Relaxed crystal structures

Bi3Sb (R3m), relaxed in vdW-DF-cx:
{"group": "R3m", "cell": {"a": 4.482, "c": 23.147}, "sites": [["Bi", "3a", 0, 0, 0], ["Bi", "3a", 0, 0, 0.2337], ["Bi", "3a", 0, 0, 0.4952], ["Sb", "3a", 0, 0, 0.7343]]}

ThBiSb (P4/nmm), relaxed in vdW-DF-cx:
{"group": "P4/nmm", "origin": 2, "cell": {"a": 4.462, "c": 9.068}, "sites": [["Th", "2c", 0.25, 0.25, 0.2891], ["Bi", "2a", 0.75, 0.25, 0], ["Sb", "2c", 0.25, 0.25, 0.6423]]}

RhBiSb (P21/c), relaxed in vdW-DF-cx:
{"group": "P2_1/c", "cell": {"a": 6.788, "b": 6.702, "c": 6.844, "beta": 116.93}, "sites": [["Rh", "4e", 0.2179, 0.0064, 0.2095], ["Bi", "4e", 0.3499, 0.6397, 0.1306], ["Sb", "4e", 0.1537, 0.141, 0.8295]]}

Bi4Sb3Te (Pm), relaxed in vdW-DF-cx:
{"group": "Pm", "cell": {"a": 7.715, "b": 4.402, "c": 7.97, "beta": 108.62}, "sites": [["Bi", "1a", 0, 0, 0], ["Bi", "1a", 0.4878, 0, 0.4879], ["Bi", "1b", 0.0055, 0.5, 0.512], ["Bi", "1b", 0.4993, 0.5, 0.0175], ["Sb", "1a", 0.229, 0, 0.7518], ["Sb", "1a", 0.7286, 0, 0.2517], ["Sb", "1b", 0.2249, 0.5, 0.2495], ["Te", "1b", 0.7224, 0.5, 0.7492]]}

BaBiSb (P21/m), relaxed in vdW-DF-cx:
{"group": "P2_1/m", "cell": {"a": 5.141, "b": 4.467, "c": 9.335, "beta": 103.01}, "sites": [["Ba", "2e", 0.0862, 0.25, 0.2017], ["Bi", "2e", 0.6948, 0.25, 0.4782], ["Sb", "2e", 0.452, 0.25, 0.8919]]}

Pt2Bi3Sb (P21), relaxed in vdW-DF-cx:
{"group": "P2_1", "cell": {"a": 6.675, "b": 6.682, "c": 6.675, "beta": 91.64}, "sites": [["Pt", "2a", 0.2384, 0, 0.4999], ["Pt", "2a", 0.2479, 0.4896, 0.9893], ["Bi", "2a", 0.1166, 0.8638, 0.8697], ["Bi", "2a", 0.375, 0.6238, 0.3709], ["Bi", "2a", 0.3813, 0.1228, 0.1319], ["Sb", "2a", 0.1246, 0.3652, 0.6241]]}
